Relaxed structures from a DFT study of B substituting for Si at the coincidence interface of tetragonal WSi2(110) with Ta-terminated WC-type TaN(0001)

They can include metastable forms and reference structures, such as a clean host or a free molecule. Learned potentials proposed many of the starting structures, and made any amorphous part.

A periodic cell (BN27Si47Ta36W24), relaxed in r2SCAN with the first 30 atoms held:
135
Lattice="9.0291 0 0 4.4596 7.8509 0 -0.1231 0.2119 24.719" pbc="T T T"
Si 3.441 1.453 0.026
Si 12.507 6.702 0.018
N 5.983 5.327 20.612
N 1.55 2.692 20.703
N 4.555 2.67 20.68
N 7.56 2.696 20.681
N 3.017 5.288 20.718
N 9.033 5.284 20.68
N 4.517 7.924 20.723
N 7.547 7.917 20.694
N 10.522 7.92 20.73
Ta 7.423 4.5 22.035
Ta 6.108 1.781 22.132
Ta 4.52 4.399 22.071
Ta 9.045 6.99 22.148
Ta 6.052 7.072 22.096
Ta 3.102 1.817 22.225
Ta 9.1 1.89 22.154
Ta 10.508 4.349 22.18
Ta 12.052 7.009 22.234
Si 5.632 5.585 24.294
Si 10.167 2.918 24.442
Si 5.564 3.06 24.399
Si 10.132 5.704 24.447
Si 7.736 6.951 24.427
W 5.571 0.404 24.542
Si 7.836 1.638 24.463
W 3.317 4.338 24.533
W 1.064 0.369 24.561
W 7.966 4.25 24.55
Si 6.847 3.461 2.031
Si 2.311 0.826 2.126
Si 6.84 0.844 2.067
W 9.101 2.136 2.081
W 4.595 2.162 2.076
Si 2.316 3.462 2.064
Si 4.576 4.765 2.053
Si 9.084 4.761 2.057
W 6.821 6.066 2.062
W 11.316 6.072 2.087
Si 4.564 7.385 2.128
Si 9.056 7.381 2.071
W 5.71 0.2 4.339
Si 7.964 1.515 4.345
Si 10.194 2.811 4.347
W 3.431 4.125 4.33
W 7.943 4.125 4.337
Si 5.692 5.432 4.345
Si 7.919 6.731 4.338
W 1.198 0.192 4.354
Si 3.46 1.514 4.355
Si 5.697 2.814 4.357
Si 10.193 5.435 4.367
Si 12.423 6.735 4.361
Si 2.3 0.86 6.633
W 4.555 2.179 6.597
W 9.07 2.171 6.607
Si 2.293 3.486 6.598
Si 6.822 3.481 6.627
Si 4.531 4.788 6.608
Si 9.048 4.79 6.637
W 6.794 6.107 6.605
W 11.306 6.095 6.605
Si 4.514 7.414 6.62
Si 9.046 7.41 6.637
Si 6.82 0.863 6.651
W 5.699 0.222 8.838
W 3.399 4.142 8.834
Si 5.681 5.476 8.835
W 1.15 0.222 8.858
Si 3.424 1.515 8.863
Si 5.68 2.828 8.894
Si 10.16 2.865 8.872
W 7.91 4.165 8.868
Si 10.167 5.478 8.939
Si 12.402 6.782 8.937
Si 7.911 1.529 9.007
Si 7.926 6.768 8.965
Si 4.572 4.852 10.905
Si 2.131 0.984 11
W 4.46 2.223 11.065
W 9.067 2.382 11.124
W 6.719 6.108 11.148
Si 2.307 3.448 11.191
Si 6.702 3.456 11.217
Si 9.003 4.969 11.221
W 11.391 5.957 11.176
Si 4.457 7.553 11.411
Si 5.72 0.195 11.453
B 3.56 0.126 11.965
Ta 4.55 4.47 13.427
Ta 3.095 1.819 13.549
Ta 6.091 1.843 13.503
Ta 7.642 4.376 13.515
Ta 10.514 4.397 13.512
Ta 9.127 1.675 13.626
Ta 9.093 6.979 13.57
Ta 6.106 7.072 13.577
Ta 12.033 7.076 13.587
N 4.579 2.669 14.94
N 1.563 2.673 15.01
N 7.596 2.663 14.987
N 3.037 5.295 14.959
N 6.064 5.297 14.951
N 9.068 5.251 15.006
N 7.572 7.909 15.027
N 10.545 7.906 15.025
N 4.531 7.856 15.068
Ta 3.071 1.801 16.415
Ta 6.08 1.799 16.401
Ta 9.088 1.786 16.433
Ta 4.553 4.418 16.366
Ta 7.557 4.408 16.385
Ta 10.579 4.407 16.402
Ta 6.045 7.027 16.422
Ta 9.053 7.033 16.423
Ta 12.057 7.027 16.436
N 4.56 2.674 17.831
N 7.569 2.671 17.838
N 3.035 5.291 17.841
N 6.04 5.287 17.817
N 9.06 5.289 17.837
N 1.558 2.673 17.858
N 4.517 7.905 17.866
N 7.538 7.915 17.853
N 10.545 7.91 17.858
Ta 4.534 4.426 19.241
Ta 7.543 4.424 19.241
Ta 3.063 1.806 19.291
Ta 6.07 1.807 19.271
Ta 9.074 1.805 19.291
Ta 10.559 4.425 19.285
Ta 6.022 7.047 19.262
Ta 9.04 7.035 19.282
Ta 12.046 7.041 19.306

A periodic cell (N27Si48Ta36W24), relaxed in r2SCAN with the first 30 atoms held:
135
Lattice="9.0291 0 0 4.4596 7.8509 0 -0.1231 0.2119 24.719" pbc="T T T"
Si 3.441 1.453 0.026
Si 12.507 6.702 0.018
N 5.983 5.327 20.612
N 1.55 2.692 20.703
N 4.555 2.67 20.68
N 7.56 2.696 20.681
N 3.017 5.288 20.718
N 9.033 5.284 20.68
N 4.517 7.924 20.723
N 7.547 7.917 20.694
N 10.522 7.92 20.73
Ta 7.423 4.5 22.035
Ta 6.108 1.781 22.132
Ta 4.52 4.399 22.071
Ta 9.045 6.99 22.148
Ta 6.052 7.072 22.096
Ta 3.102 1.817 22.225
Ta 9.1 1.89 22.154
Ta 10.508 4.349 22.18
Ta 12.052 7.009 22.234
Si 5.632 5.585 24.294
Si 10.167 2.918 24.442
Si 5.564 3.06 24.399
Si 10.132 5.704 24.447
Si 7.736 6.951 24.427
W 5.571 0.404 24.542
Si 7.836 1.638 24.463
W 3.317 4.338 24.533
W 1.064 0.369 24.561
W 7.966 4.25 24.55
Si 6.862 3.448 2.027
Si 4.59 4.752 2.048
Si 2.325 0.811 2.125
Si 6.855 0.831 2.063
W 4.608 2.149 2.081
W 9.117 2.124 2.087
Si 2.332 3.45 2.062
Si 9.099 4.747 2.054
W 6.837 6.053 2.069
W 11.332 6.059 2.093
Si 4.581 7.373 2.126
Si 9.072 7.368 2.065
W 5.739 0.174 4.347
Si 7.998 1.492 4.34
Si 10.224 2.786 4.342
W 3.459 4.1 4.341
W 7.972 4.099 4.344
Si 5.718 5.407 4.334
Si 7.944 6.704 4.331
W 1.228 0.169 4.362
Si 3.489 1.49 4.354
Si 5.723 2.789 4.355
Si 10.223 5.409 4.361
Si 12.454 6.708 4.359
Si 2.337 0.825 6.636
Si 6.865 0.828 6.612
W 4.6 2.133 6.619
W 9.115 2.136 6.622
Si 2.337 3.447 6.606
Si 6.861 3.446 6.627
Si 4.569 4.745 6.607
Si 9.086 4.743 6.625
W 6.827 6.064 6.604
W 11.346 6.062 6.625
Si 4.569 7.381 6.633
Si 9.092 7.377 6.613
Si 5.718 5.423 8.841
Si 7.928 6.702 8.842
W 1.225 0.184 8.897
W 5.759 0.175 8.885
Si 3.472 1.479 8.901
Si 8.002 1.493 8.941
Si 5.723 2.779 8.903
Si 10.236 2.796 8.913
W 3.451 4.09 8.873
W 7.964 4.107 8.879
Si 10.226 5.404 8.905
Si 12.472 6.725 8.919
Si 4.591 4.795 10.95
Si 9.037 7.356 10.941
W 4.595 2.087 11.141
W 9.123 2.27 11.135
W 6.798 6.036 11.122
Si 2.427 3.434 11.24
Si 6.786 3.446 11.224
Si 9.05 4.841 11.245
W 11.36 6.035 11.153
Si 2.328 0.734 11.261
Si 6.901 0.769 11.29
Si 4.559 7.43 11.396
Ta 3.004 1.854 13.539
Ta 7.626 4.422 13.532
Ta 10.459 4.431 13.506
Ta 4.505 4.459 13.453
Ta 9.06 7.09 13.461
Ta 6.05 1.874 13.555
Ta 12.005 7.049 13.616
Ta 6.057 7.063 13.59
Ta 9.066 1.671 13.65
N 1.514 2.686 15.005
N 4.541 2.679 14.957
N 7.566 2.684 15.005
N 3.006 5.304 14.969
N 6.039 5.307 14.963
N 9.053 5.312 14.983
N 7.529 7.944 14.991
N 10.519 7.934 15.007
N 4.505 7.864 15.075
Ta 3.043 1.817 16.41
Ta 6.057 1.817 16.412
Ta 9.063 1.805 16.443
Ta 4.531 4.428 16.379
Ta 7.54 4.431 16.391
Ta 10.552 4.427 16.401
Ta 6.022 7.04 16.423
Ta 12.035 7.039 16.442
Ta 9.03 7.054 16.396
N 4.541 2.684 17.834
N 7.554 2.684 17.843
N 3.018 5.3 17.843
N 6.025 5.298 17.819
N 9.044 5.307 17.829
N 7.527 7.924 17.843
N 1.541 2.685 17.857
N 4.502 7.915 17.867
N 10.525 7.916 17.852
Ta 4.525 4.431 19.245
Ta 7.535 4.432 19.243
Ta 3.054 1.81 19.29
Ta 6.061 1.812 19.274
Ta 9.066 1.811 19.295
Ta 10.55 4.431 19.285
Ta 9.032 7.042 19.276
Ta 12.037 7.046 19.308
Ta 6.015 7.053 19.263

A slab (BN27Si47Ta36W24), relaxed in r2SCAN with the first 30 atoms held:
135
Lattice="9.0291 0 0 4.4596 7.8509 0 0 0 35.37" pbc="T T F"
N 3.087 0.066 13.647
N 4.555 2.67 13.633
N 7.56 2.696 13.634
N 5.983 5.327 13.565
N 9.033 5.284 13.633
N 0.057 0.073 13.676
N 6.062 0.069 13.683
N 1.55 2.692 13.656
N 3.017 5.288 13.671
Ta 4.52 4.399 15.024
Ta 7.423 4.5 14.988
Ta 6.052 7.072 15.049
Ta 6.108 1.781 15.085
Ta 9.1 1.89 15.107
Ta 10.508 4.349 15.133
Ta 9.045 6.99 15.101
Ta 3.102 1.817 15.178
Ta 12.052 7.009 15.187
Si 5.632 5.585 17.247
Si 7.836 1.638 17.416
Si 10.167 2.918 17.395
Si 5.564 3.06 17.352
Si 10.132 5.704 17.4
Si 7.736 6.951 17.38
W 1.064 0.369 17.514
W 5.571 0.404 17.495
W 7.966 4.25 17.503
W 3.317 4.338 17.486
Si 3.318 1.665 17.698
Si 12.384 6.914 17.69
B 4.549 0.938 5.239
Ta 3.003 1.84 6.485
Ta 6.099 1.839 6.481
Ta 9.066 1.822 6.514
Ta 7.551 4.427 6.508
Ta 10.545 4.426 6.514
Ta 4.533 4.498 6.511
Ta 5.968 7.019 6.511
Ta 9.031 6.998 6.484
Ta 12.097 7.016 6.518
N 3.054 0.067 7.947
N 6.074 0.064 7.948
N 4.544 2.69 7.944
N 0.047 0.063 7.977
N 7.583 2.7 7.97
N 10.536 2.703 7.976
N 3.026 5.308 7.976
N 6.025 5.308 7.968
N 9.045 5.27 7.97
Ta 3.048 1.812 9.354
Ta 6.053 1.81 9.35
Ta 9.065 1.81 9.371
Ta 4.53 4.424 9.358
Ta 7.539 4.431 9.357
Ta 10.554 4.431 9.371
Ta 9.03 7.05 9.352
Ta 6.023 7.052 9.361
Ta 12.032 7.05 9.374
N 0.042 0.068 10.809
N 3.064 0.075 10.794
N 6.069 0.067 10.8
N 1.54 2.682 10.809
N 4.541 2.676 10.791
N 7.555 2.681 10.792
N 3.016 5.309 10.807
N 6.027 5.306 10.783
N 9.044 5.304 10.793
Ta 3.053 1.81 12.242
Ta 6.062 1.812 12.224
Ta 9.066 1.811 12.243
Ta 4.524 4.433 12.206
Ta 7.535 4.431 12.2
Ta 10.55 4.431 12.243
Ta 9.032 7.042 12.229
Ta 6.014 7.054 12.214
Ta 12.038 7.048 12.257
Si 6.733 1.043 19.737
W 4.486 2.362 19.747
Si 2.209 3.661 19.738
Si 6.738 3.659 19.703
Si 4.469 4.965 19.726
Si 8.976 4.959 19.729
W 6.712 6.265 19.735
Si 8.946 7.578 19.742
Si 2.204 1.024 19.8
W 8.995 2.335 19.752
W 11.207 6.271 19.76
Si 4.456 7.583 19.801
W 1.105 0.379 22.028
W 5.615 0.386 22.009
Si 3.364 1.701 22.029
Si 7.87 1.7 22.014
Si 5.602 3.001 22.032
Si 10.107 3.001 22.016
W 3.338 4.313 22.008
W 7.848 4.311 22.008
Si 5.595 5.618 22.019
Si 10.098 5.62 22.038
Si 7.823 6.916 22.012
Si 12.333 6.922 22.035
Si 2.233 1.04 24.306
Si 6.735 1.035 24.304
W 4.473 2.356 24.274
W 8.996 2.35 24.262
Si 2.218 3.661 24.293
Si 6.73 3.659 24.293
Si 4.457 4.963 24.298
Si 8.972 4.965 24.301
W 6.712 6.276 24.284
W 11.224 6.265 24.277
Si 4.442 7.581 24.301
Si 8.959 7.584 24.291
W 1.101 0.391 26.52
W 5.645 0.4 26.483
W 3.338 4.312 26.532
W 7.852 4.304 26.519
Si 3.376 1.665 26.615
Si 7.863 1.691 26.559
Si 5.593 2.997 26.589
Si 10.122 3.006 26.559
Si 5.6 5.629 26.595
Si 10.082 5.653 26.614
Si 7.846 6.936 26.62
Si 12.335 6.923 26.591
W 4.459 2.348 28.736
W 8.975 2.338 28.666
W 6.722 6.282 28.729
W 11.212 6.257 28.736
Si 6.692 1.01 28.838
Si 2.193 3.646 28.838
Si 6.77 3.648 28.842
Si 4.437 4.952 28.831
Si 4.456 7.625 28.842
Si 2.161 1.055 28.874
Si 8.953 4.898 28.873

A slab (BN27Si47Ta36W24), relaxed in r2SCAN with the first 30 atoms held:
135
Lattice="9.0291 0 0 4.4596 7.8509 0 0 0 35.37" pbc="T T F"
N 3.087 0.066 13.647
N 4.555 2.67 13.633
N 7.56 2.696 13.634
N 5.983 5.327 13.565
N 9.033 5.284 13.633
N 0.057 0.073 13.676
N 6.062 0.069 13.683
N 1.55 2.692 13.656
N 3.017 5.288 13.671
Ta 4.52 4.399 15.024
Ta 7.423 4.5 14.988
Ta 6.052 7.072 15.049
Ta 6.108 1.781 15.085
Ta 9.1 1.89 15.107
Ta 10.508 4.349 15.133
Ta 9.045 6.99 15.101
Ta 3.102 1.817 15.178
Ta 12.052 7.009 15.187
Si 5.632 5.585 17.247
Si 7.836 1.638 17.416
Si 10.167 2.918 17.395
Si 5.564 3.06 17.352
Si 10.132 5.704 17.4
Si 7.736 6.951 17.38
W 1.064 0.369 17.514
W 5.571 0.404 17.495
W 7.966 4.25 17.503
W 3.317 4.338 17.486
Si 3.318 1.665 17.698
Si 12.384 6.914 17.69
Ta 3.047 1.815 6.507
Ta 6.058 1.813 6.505
Ta 9.068 1.814 6.508
Ta 4.533 4.432 6.502
Ta 7.545 4.431 6.5
Ta 10.555 4.432 6.508
Ta 6.021 7.05 6.503
Ta 9.032 7.049 6.506
Ta 12.04 7.049 6.509
N 0.047 0.07 7.974
N 3.06 0.07 7.971
N 6.069 0.068 7.974
N 1.536 2.686 7.975
N 4.545 2.684 7.97
N 7.556 2.684 7.97
N 3.02 5.305 7.973
N 6.031 5.304 7.964
N 9.044 5.304 7.97
Ta 7.542 4.43 9.348
Ta 3.046 1.812 9.363
Ta 6.055 1.812 9.359
Ta 9.066 1.813 9.363
Ta 4.53 4.43 9.351
Ta 10.552 4.43 9.363
Ta 6.018 7.049 9.354
Ta 9.03 7.048 9.361
Ta 12.037 7.048 9.368
N 0.042 0.069 10.807
N 3.061 0.074 10.802
N 6.072 0.065 10.808
N 1.539 2.682 10.812
N 4.541 2.679 10.798
N 7.556 2.681 10.795
N 3.016 5.309 10.805
N 6.028 5.305 10.781
N 9.044 5.303 10.796
Ta 3.053 1.81 12.245
Ta 6.062 1.811 12.227
Ta 9.066 1.811 12.241
Ta 4.524 4.433 12.204
Ta 7.534 4.431 12.198
Ta 10.55 4.431 12.242
Ta 9.032 7.042 12.232
Ta 6.013 7.054 12.212
Ta 12.038 7.048 12.255
Si 6.734 1.04 19.738
W 4.486 2.359 19.748
Si 2.208 3.659 19.736
Si 6.738 3.657 19.7
Si 4.468 4.963 19.726
Si 8.977 4.957 19.729
W 6.713 6.262 19.734
Si 8.947 7.576 19.74
Si 2.202 1.021 19.803
W 8.994 2.333 19.751
W 11.209 6.269 19.762
Si 4.456 7.58 19.802
W 1.103 0.375 22.031
W 5.615 0.382 22.013
Si 3.363 1.696 22.025
Si 7.873 1.693 22.016
Si 5.604 2.999 22.026
Si 10.106 2.995 22.014
W 3.337 4.308 22.009
W 7.85 4.306 22.006
Si 5.592 5.616 22.018
Si 10.1 5.616 22.042
Si 7.822 6.912 22.008
Si 12.337 6.919 22.042
Si 2.222 1.029 24.29
Si 6.746 1.028 24.292
W 4.478 2.343 24.273
W 8.992 2.343 24.269
Si 2.217 3.654 24.289
Si 6.73 3.652 24.293
Si 4.456 4.963 24.291
Si 8.967 4.955 24.29
W 6.708 6.266 24.269
W 11.226 6.269 24.293
Si 8.96 7.579 24.288
Si 4.414 7.56 24.379
W 1.127 0.391 26.517
W 5.647 0.36 26.517
W 3.334 4.335 26.517
W 7.843 4.299 26.523
Si 10.117 5.623 26.54
Si 7.889 1.626 26.565
Si 3.356 1.688 26.569
Si 5.595 2.991 26.565
Si 10.108 2.994 26.565
Si 5.541 5.66 26.565
B 12.162 6.814 26.587
Si 7.827 6.913 26.566
W 11.25 6.281 28.619
W 4.476 2.339 28.688
W 8.993 2.34 28.691
W 6.707 6.267 28.691
Si 4.442 7.575 28.719
Si 6.712 1.021 28.83
Si 2.253 3.684 28.837
Si 6.761 3.67 28.84
Si 4.434 4.934 28.83
Si 8.946 4.941 28.833
Si 9.007 7.593 28.838
Si 2.181 1.004 28.868

A slab (BN27Si47Ta36W24), relaxed in r2SCAN with the first 30 atoms held:
135
Lattice="9.0291 0 0 4.4596 7.8509 0 0 0 35.37" pbc="T T F"
N 3.087 0.066 13.647
N 4.555 2.67 13.633
N 7.56 2.696 13.634
N 5.983 5.327 13.565
N 9.033 5.284 13.633
N 0.057 0.073 13.676
N 6.062 0.069 13.683
N 1.55 2.692 13.656
N 3.017 5.288 13.671
Ta 4.52 4.399 15.024
Ta 7.423 4.5 14.988
Ta 6.052 7.072 15.049
Ta 6.108 1.781 15.085
Ta 9.1 1.89 15.107
Ta 10.508 4.349 15.133
Ta 9.045 6.99 15.101
Ta 3.102 1.817 15.178
Ta 12.052 7.009 15.187
Si 5.632 5.585 17.247
Si 7.836 1.638 17.416
Si 10.167 2.918 17.395
Si 5.564 3.06 17.352
Si 10.132 5.704 17.4
Si 7.736 6.951 17.38
W 1.064 0.369 17.514
W 5.571 0.404 17.495
W 7.966 4.25 17.503
W 3.317 4.338 17.486
Si 3.318 1.665 17.698
Si 12.384 6.914 17.69
Ta 3.048 1.815 6.507
Ta 6.058 1.813 6.505
Ta 9.068 1.814 6.508
Ta 4.533 4.432 6.502
Ta 7.545 4.431 6.5
Ta 10.555 4.432 6.508
Ta 9.032 7.049 6.506
Ta 12.04 7.049 6.509
Ta 6.021 7.05 6.503
N 0.047 0.07 7.974
N 3.06 0.07 7.971
N 6.07 0.068 7.974
N 1.536 2.686 7.975
N 4.545 2.684 7.97
N 7.556 2.684 7.97
N 3.02 5.305 7.973
N 6.031 5.304 7.964
N 9.044 5.304 7.97
Ta 7.542 4.43 9.348
Ta 3.046 1.812 9.363
Ta 6.055 1.812 9.359
Ta 9.066 1.813 9.363
Ta 4.53 4.43 9.351
Ta 10.552 4.43 9.363
Ta 6.019 7.049 9.354
Ta 9.03 7.048 9.361
Ta 12.037 7.048 9.367
N 0.042 0.069 10.807
N 3.061 0.074 10.801
N 6.072 0.066 10.808
N 1.539 2.682 10.812
N 4.541 2.679 10.798
N 7.556 2.681 10.795
N 3.016 5.309 10.805
N 6.028 5.305 10.781
N 9.045 5.303 10.796
Ta 3.053 1.81 12.245
Ta 6.062 1.812 12.227
Ta 9.066 1.811 12.241
Ta 4.524 4.433 12.204
Ta 7.535 4.431 12.198
Ta 10.55 4.431 12.241
Ta 9.032 7.042 12.232
Ta 6.014 7.054 12.212
Ta 12.038 7.048 12.255
Si 6.73 1.042 19.737
W 4.483 2.36 19.75
Si 2.207 3.66 19.736
Si 6.736 3.658 19.7
Si 4.466 4.963 19.725
Si 8.974 4.958 19.728
W 6.71 6.263 19.738
Si 8.945 7.577 19.74
Si 2.202 1.022 19.798
W 8.992 2.334 19.754
W 11.206 6.27 19.762
Si 4.455 7.582 19.799
W 1.101 0.378 22.029
W 5.611 0.383 22.014
Si 3.36 1.698 22.026
Si 7.868 1.698 22.013
Si 5.598 2.999 22.029
Si 10.102 2.998 22.016
W 3.334 4.31 22.012
W 7.845 4.307 22.01
Si 5.591 5.615 22.016
Si 10.093 5.617 22.035
Si 7.817 6.913 22.012
Si 12.329 6.919 22.032
Si 2.222 1.034 24.301
Si 6.735 1.034 24.293
W 4.471 2.346 24.28
W 8.988 2.345 24.273
Si 2.211 3.656 24.295
Si 6.725 3.658 24.292
Si 4.451 4.959 24.296
Si 8.962 4.958 24.296
W 6.704 6.27 24.284
W 11.215 6.267 24.283
Si 4.439 7.577 24.299
Si 8.951 7.579 24.295
W 1.093 0.382 26.525
W 5.612 0.38 26.53
W 3.329 4.306 26.543
W 7.841 4.301 26.524
Si 3.352 1.683 26.587
Si 7.872 1.696 26.563
Si 5.59 2.994 26.574
Si 10.111 2.999 26.573
Si 5.583 5.618 26.596
Si 10.087 5.622 26.586
Si 7.813 6.916 26.595
Si 12.332 6.92 26.577
W 4.496 2.271 28.704
W 9.004 2.354 28.697
W 6.691 6.263 28.725
W 11.163 6.327 28.704
B 5.122 0.096 28.785
Si 2.165 1.007 28.883
Si 6.835 1.092 28.882
Si 2.263 3.686 28.893
Si 6.763 3.678 28.86
Si 4.429 4.947 28.869
Si 8.915 4.923 28.883
Si 4.479 7.603 28.861

A slab (BN27Si47Ta36W24), relaxed in r2SCAN with the first 30 atoms held:
135
Lattice="9.0291 0 0 4.4596 7.8509 0 0 0 35.37" pbc="T T F"
N 3.087 0.066 13.647
N 4.555 2.67 13.633
N 7.56 2.696 13.634
N 5.983 5.327 13.565
N 9.033 5.284 13.633
N 0.057 0.073 13.676
N 6.062 0.069 13.683
N 1.55 2.692 13.656
N 3.017 5.288 13.671
Ta 4.52 4.399 15.024
Ta 7.423 4.5 14.988
Ta 6.052 7.072 15.049
Ta 6.108 1.781 15.085
Ta 9.1 1.89 15.107
Ta 10.508 4.349 15.133
Ta 9.045 6.99 15.101
Ta 3.102 1.817 15.178
Ta 12.052 7.009 15.187
Si 5.632 5.585 17.247
Si 7.836 1.638 17.416
Si 10.167 2.918 17.395
Si 5.564 3.06 17.352
Si 10.132 5.704 17.4
Si 7.736 6.951 17.38
W 1.064 0.369 17.514
W 5.571 0.404 17.495
W 7.966 4.25 17.503
W 3.317 4.338 17.486
Si 3.318 1.665 17.698
Si 12.384 6.914 17.69
Ta 3.048 1.815 6.507
Ta 6.058 1.813 6.505
Ta 9.068 1.814 6.508
Ta 4.533 4.432 6.502
Ta 7.545 4.431 6.5
Ta 10.555 4.432 6.508
Ta 9.032 7.049 6.506
Ta 12.04 7.049 6.509
Ta 6.021 7.05 6.503
N 0.047 0.07 7.974
N 3.06 0.07 7.971
N 6.07 0.068 7.974
N 1.536 2.686 7.975
N 4.545 2.684 7.97
N 7.556 2.684 7.97
N 3.02 5.305 7.973
N 6.031 5.304 7.964
N 9.044 5.304 7.97
Ta 7.542 4.43 9.348
Ta 3.046 1.812 9.363
Ta 6.055 1.812 9.359
Ta 9.066 1.813 9.363
Ta 4.53 4.43 9.351
Ta 10.552 4.43 9.363
Ta 6.019 7.049 9.354
Ta 9.03 7.048 9.361
Ta 12.037 7.048 9.368
N 0.042 0.069 10.807
N 3.061 0.074 10.802
N 6.072 0.066 10.808
N 1.539 2.682 10.812
N 4.541 2.679 10.798
N 7.556 2.681 10.795
N 3.016 5.309 10.805
N 6.028 5.305 10.781
N 9.045 5.303 10.796
Ta 3.053 1.81 12.245
Ta 6.063 1.812 12.227
Ta 9.066 1.811 12.241
Ta 4.524 4.433 12.204
Ta 7.535 4.431 12.198
Ta 10.55 4.431 12.241
Ta 9.032 7.042 12.232
Ta 6.014 7.054 12.212
Ta 12.038 7.048 12.255
Si 6.731 1.043 19.737
W 4.483 2.362 19.75
Si 2.206 3.662 19.736
Si 6.738 3.66 19.698
Si 4.465 4.965 19.723
Si 8.975 4.959 19.728
W 6.711 6.265 19.739
Si 8.946 7.579 19.74
Si 2.2 1.023 19.798
W 8.992 2.335 19.757
W 11.206 6.271 19.764
Si 4.453 7.583 19.799
W 1.1 0.378 22.031
W 5.612 0.389 22.015
Si 3.361 1.702 22.021
Si 7.867 1.7 22.019
Si 5.602 3.004 22.017
Si 10.1 2.999 22.017
W 3.334 4.313 22.012
W 7.847 4.312 22.013
Si 5.59 5.618 22.006
Si 10.097 5.622 22.038
Si 7.819 6.916 22.008
Si 12.329 6.923 22.041
Si 2.212 1.031 24.279
Si 6.722 1.036 24.32
W 8.985 2.347 24.281
W 4.469 2.353 24.27
Si 2.206 3.672 24.285
Si 6.728 3.656 24.293
Si 4.451 4.967 24.288
Si 8.968 4.953 24.295
W 6.708 6.272 24.28
W 11.219 6.273 24.293
Si 4.444 7.585 24.324
Si 8.964 7.587 24.287
W 1.132 0.395 26.549
W 5.595 0.384 26.537
Si 3.329 1.831 26.454
W 3.334 4.332 26.524
W 7.841 4.29 26.537
Si 7.869 6.787 26.492
Si 7.869 1.667 26.591
Si 5.597 3.001 26.589
Si 10.095 3.003 26.588
Si 5.583 5.63 26.599
Si 10.108 5.629 26.638
Si 12.316 6.945 26.602
B 3.444 0.383 27.875
W 4.425 2.308 28.698
W 8.964 2.342 28.699
W 6.736 6.336 28.706
Si 4.402 4.952 28.84
W 11.225 6.252 28.764
Si 6.692 1.006 28.914
Si 2.204 3.657 28.863
Si 6.758 3.654 28.896
Si 8.935 4.882 28.933
Si 4.433 7.602 28.856
Si 2.054 1.066 29.221
